Relaxed point defects in Al2BiAs (I-42d)

Each is one defect in a periodic cell, named by the atoms that it adds and removes. Nearby atoms may have rearranged, and its site needn't be the most stable one. Unless it was free, the lattice is the bulk crystal's, which may come from another functional.

Ge in place of one Al atom (Al23As12Bi12Ge, charge -1), loosely relaxed in r2SCAN:
48
Lattice="3.0114 -9.0343 -5.9771 3.0114 9.0343 -5.9771 9.0343 -3.0114 5.9771" pbc="T T T"
Bi 5.974 -2.996 -9
Bi 5.919 3.027 -8.963
As 9.04 -0.026 -8.935
Al 4.5 -4.76 -7.522
Al 7.503 -1.315 -7.469
Al 4.478 1.256 -7.466
As 6.055 -6.008 -6.082
Bi 9.034 -3.026 -5.971
As 6.002 -0.018 -5.98
As 12.069 -0.028 -5.958
As 5.983 6.049 -5.979
Bi 3.188 -8.849 -5.752
Al 13.376 -4.443 -4.604
Al 7.311 -4.57 -4.482
Al 4.717 -1.526 -4.483
Al 10.756 -1.513 -4.481
Al 7.308 1.5 -4.503
Al 4.717 4.536 -4.481
Ge 5.538 -6.65 -3.64
Bi 9.083 -6.081 -3.005
As 6.001 -3.037 -3.003
As 12.033 -3.043 -3.013
Bi 2.981 -0.056 -2.983
Bi 9.017 -0.017 -3
As 6.022 3.01 -3.024
Al 4.516 1.701 -1.553
Al 7.567 -7.81 -1.478
Al 4.433 -4.288 -1.503
Al 10.54 -4.327 -1.514
Al 7.504 -1.745 -1.504
Al 10.522 1.719 -1.52
Al 7.522 4.296 -1.515
Al 10.596 -10.422 -1.416
Al 1.374 -1.652 -1.395
Bi 5.997 -6.033 -0.047
Bi 12.048 -6.046 -0.022
As 9.024 -3.038 -0.03
Bi 6.021 0.003 -0.02
Bi 12.027 -0.003 -0.005
As 9.036 3.011 -0.027
Al 10.281 -7.483 1.479
Al 7.699 -4.513 1.475
Al 4.276 -1.485 1.478
Al 10.321 -1.542 1.49
Al 7.787 1.476 1.474
As 8.999 -5.993 2.984
Bi 6.006 -2.989 2.983
As 9.01 -0.059 2.977

Ge in place of one Al atom (Al23As12Bi12Ge, charge -3), loosely relaxed in r2SCAN:
48
Lattice="3.0114 -9.0343 -5.9771 3.0114 9.0343 -5.9771 9.0343 -3.0114 5.9771" pbc="T T T"
Bi 5.946 -2.873 -9.088
As 9.055 -0.091 -8.821
Al 4.473 -4.676 -7.668
Al 4.571 1.267 -7.521
Al 7.601 -1.435 -7.366
As 6.478 -5.35 -6.558
Bi 3.026 -3.026 -5.986
As 6.053 -0.022 -5.988
As 5.951 6.033 -5.961
Bi 3.141 -8.843 -5.835
Bi 8.934 -3.187 -5.718
Al 13.313 -4.4 -4.683
Al 7.381 1.526 -4.554
Al 10.778 -1.551 -4.537
Al 4.739 -1.498 -4.489
Al 4.681 4.529 -4.452
Ge 5.377 -7.056 -4.406
Al 6.844 -5.017 -4.09
As 6.075 2.996 -3.083
Bi 3.061 -6.039 -3.044
As 12.054 -3.022 -3.004
Bi 2.966 -0.043 -2.987
Bi 9.051 -0.015 -3.024
Bi 9 6.013 -2.976
Bi 9.114 -6.082 -2.949
As 5.972 -2.974 -2.94
Al 4.477 1.786 -1.608
Al 10.581 -10.391 -1.479
Al 7.609 -7.844 -1.483
Al 4.436 -4.267 -1.491
Al 10.561 -4.303 -1.485
Al 7.486 -1.674 -1.479
Al 10.527 1.72 -1.522
Al 7.439 4.326 -1.454
Al 1.376 -1.673 -1.409
Bi 6.063 -6.016 -0.111
As 9.003 2.995 -0.054
As 9.11 -9.063 0.034
As 9.007 -3.009 -0.031
Bi 5.908 0.028 -0.015
Bi 12.064 -0.02 -0.042
Al 7.719 1.487 1.431
Al 10.342 -7.538 1.526
Al 7.703 -4.516 1.482
Al 10.33 -1.528 1.466
Al 4.233 -1.516 1.553
As 8.977 -0.036 2.895
As 9.018 -6.012 2.969

Ge in place of one Al atom (Al23As12Bi12Ge, charge -2, atomic moments summing to 0.3 μB), loosely relaxed in r2SCAN:
48
Lattice="3.0114 -9.0343 -5.9771 3.0114 9.0343 -5.9771 9.0343 -3.0114 5.9771" pbc="T T T"
Bi 5.898 2.985 -9.076
Bi 5.965 -2.992 -9.006
As 9.06 -0.052 -8.975
Al 4.487 -4.768 -7.526
Al 7.524 -1.31 -7.485
Al 4.471 1.286 -7.495
As 6.068 -6.013 -6.113
Bi 3.004 -3.062 -5.963
As 5.997 -0.01 -6.017
Bi 9.009 -3.039 -5.946
Bi 3.178 -8.836 -5.781
Al 13.374 -4.437 -4.622
Al 4.732 -1.527 -4.507
Al 10.771 -1.503 -4.498
Al 7.315 1.509 -4.545
Al 4.709 4.545 -4.5
Al 7.29 -4.637 -4.437
Ge 5.592 -6.667 -3.654
As 6.027 3.011 -3.056
Bi 9.141 -6.07 -3.004
As 5.999 -3.038 -3.014
As 12.038 -3.034 -3.029
Bi 2.992 -0.057 -3.012
Bi 9.011 -0.014 -3.028
Al 4.38 -4.32 -1.578
Al 4.525 1.7 -1.575
Al 7.593 -7.825 -1.542
Al 10.593 -4.329 -1.502
Al 7.505 -1.745 -1.518
Al 10.514 1.729 -1.546
Al 7.507 4.31 -1.525
Al 10.575 -10.415 -1.443
Al 1.366 -1.643 -1.421
Bi 5.997 -6.038 -0.123
As 9.038 -3.039 -0.052
As 9.034 3.019 -0.053
As 9.054 -9.052 -0.008
As 2.963 -2.994 -0.044
Bi 6.026 0.005 -0.025
Bi 12.016 0.001 -0.023
Al 7.677 -4.511 1.432
Al 10.215 -7.486 1.516
Al 4.276 -1.506 1.453
Al 10.324 -1.536 1.477
Al 7.806 1.486 1.463
As 8.956 -5.954 2.961
Bi 5.998 -2.997 2.953
As 9.003 -0.064 2.955

Ge in place of one Al atom (Al23As12Bi12Ge, charge -1), loosely relaxed in HSE06:
48
Lattice="3.0114 -9.0343 -5.9771 3.0114 9.0343 -5.9771 9.0343 -3.0114 5.9771" pbc="T T T"
Bi 5.964 -2.988 -9.008
Bi 5.916 3.015 -8.974
As 9.038 -0.021 -8.944
Al 4.508 -4.755 -7.519
Al 7.509 -1.32 -7.478
Al 4.477 1.261 -7.468
As 6.05 -6.018 -6.069
Bi 9.037 -3.014 -5.966
As 6.01 -0.017 -5.987
As 12.083 -0.044 -5.974
As 5.971 6.053 -5.997
Bi 3.228 -8.808 -5.705
Al 13.392 -4.435 -4.63
Al 7.319 -4.568 -4.483
Al 4.72 -1.522 -4.482
Al 10.761 -1.513 -4.482
Al 7.317 1.504 -4.503
Al 4.711 4.544 -4.481
Ge 5.528 -6.654 -3.638
Bi 9.065 -6.083 -2.999
As 12.044 -3.052 -3.02
As 6.003 -3.041 -3.003
Bi 2.978 -0.065 -2.973
Bi 9.017 -0.024 -3.001
As 6.02 3.013 -3.024
Al 4.512 1.698 -1.551
Al 7.563 -7.809 -1.474
Al 4.433 -4.298 -1.505
Al 10.541 -4.329 -1.513
Al 7.499 -1.737 -1.498
Al 10.526 1.718 -1.522
Al 7.521 4.305 -1.511
Al 10.609 -10.458 -1.416
Al 1.349 -1.634 -1.385
Bi 6.001 -6.028 -0.057
Bi 12.053 -6.045 -0.021
As 9.025 -3.035 -0.023
Bi 6.001 0.002 -0.013
Bi 12.027 0.004 -0.002
As 9.03 3.002 -0.024
Al 10.286 -7.498 1.469
Al 7.696 -4.516 1.482
Al 4.267 -1.495 1.474
Al 10.326 -1.536 1.5
Al 7.766 1.474 1.476
As 9.014 -6.002 2.977
Bi 5.996 -2.987 2.973
As 9.003 -0.053 2.984

Ge in place of one Al atom (Al23As12Bi12Ge, charge -3), loosely relaxed in HSE06:
48
Lattice="3.0114 -9.0343 -5.9771 3.0114 9.0343 -5.9771 9.0343 -3.0114 5.9771" pbc="T T T"
Bi 5.95 -2.867 -9.083
As 9.051 -0.078 -8.819
Al 4.488 -4.673 -7.662
Al 4.562 1.272 -7.518
Al 7.623 -1.454 -7.367
As 6.483 -5.368 -6.546
Bi 3.029 -3.034 -5.987
As 6.067 -0.029 -6.003
As 5.952 6.044 -5.967
Bi 3.137 -8.831 -5.811
Bi 8.908 -3.208 -5.679
Al 13.322 -4.398 -4.691
Al 10.769 -1.557 -4.567
Al 7.382 1.523 -4.551
Al 4.735 -1.497 -4.499
Al 4.68 4.538 -4.451
Ge 5.358 -7.063 -4.407
Al 6.831 -5.031 -4.077
As 6.076 3.003 -3.077
Bi 3.067 -6.059 -3.041
Bi 9.117 -6.078 -2.96
As 12.051 -3.015 -3.019
Bi 2.967 -0.054 -2.99
Bi 9.057 -0.033 -3.036
Bi 9.002 6.018 -2.994
As 5.975 -2.967 -2.943
Al 4.479 1.776 -1.611
Al 10.584 -10.408 -1.477
Al 7.613 -7.836 -1.485
Al 4.433 -4.273 -1.498
Al 10.571 -4.308 -1.491
Al 7.486 -1.668 -1.474
Al 10.525 1.717 -1.525
Al 7.43 4.36 -1.45
Al 1.361 -1.654 -1.4
Bi 6.06 -6.017 -0.118
As 8.995 3.005 -0.063
As 9.124 -9.057 0.03
As 9.018 -3.009 -0.033
Bi 5.9 0.029 -0.009
Bi 12.055 -0.017 -0.034
Al 7.715 1.487 1.426
Al 10.359 -7.547 1.534
Al 7.704 -4.514 1.481
Al 10.329 -1.523 1.479
Al 4.225 -1.506 1.555
As 8.971 -0.027 2.907
As 9.027 -6.012 2.967

Ge in place of one Al atom (Al23As12Bi12Ge, charge -2, atomic moments summing to 0.3 μB), loosely relaxed in HSE06:
48
Lattice="3.0114 -9.0343 -5.9771 3.0114 9.0343 -5.9771 9.0343 -3.0114 5.9771" pbc="T T T"
Bi 5.909 2.966 -9.081
Bi 5.953 -2.982 -9.013
As 9.06 -0.049 -8.973
Al 4.487 -4.759 -7.525
Al 7.529 -1.323 -7.49
Al 4.468 1.294 -7.496
As 6.07 -6.018 -6.118
Bi 3.008 -3.057 -5.959
As 6.006 -0.007 -6.028
Bi 9.01 -3.034 -5.935
Bi 3.212 -8.796 -5.732
Al 13.386 -4.432 -4.643
Al 4.734 -1.519 -4.51
Al 10.772 -1.505 -4.5
Al 7.322 1.507 -4.543
Al 4.703 4.555 -4.495
Al 7.292 -4.643 -4.437
Ge 5.579 -6.684 -3.68
As 6.029 3.014 -3.057
Bi 9.128 -6.072 -2.998
As 5.998 -3.041 -3.018
As 12.048 -3.04 -3.036
Bi 2.987 -0.067 -3.006
Bi 9.012 -0.021 -3.029
Al 4.379 -4.325 -1.579
Al 4.528 1.693 -1.579
Al 7.59 -7.82 -1.535
Al 10.598 -4.329 -1.501
Al 7.499 -1.738 -1.516
Al 10.519 1.726 -1.549
Al 7.502 4.321 -1.519
Al 10.585 -10.443 -1.44
Al 1.344 -1.624 -1.41
Bi 5.993 -6.036 -0.125
As 2.952 -2.988 -0.054
As 9.028 3.012 -0.053
As 9.067 -9.063 -0.015
As 9.037 -3.036 -0.049
Bi 6.012 0.002 -0.018
Bi 12.018 0.011 -0.016
Al 7.673 -4.512 1.437
Al 10.229 -7.499 1.513
Al 4.268 -1.509 1.451
Al 10.329 -1.534 1.484
Al 7.789 1.483 1.462
Bi 5.987 -2.994 2.944
As 8.97 -5.96 2.955
As 8.995 -0.061 2.96
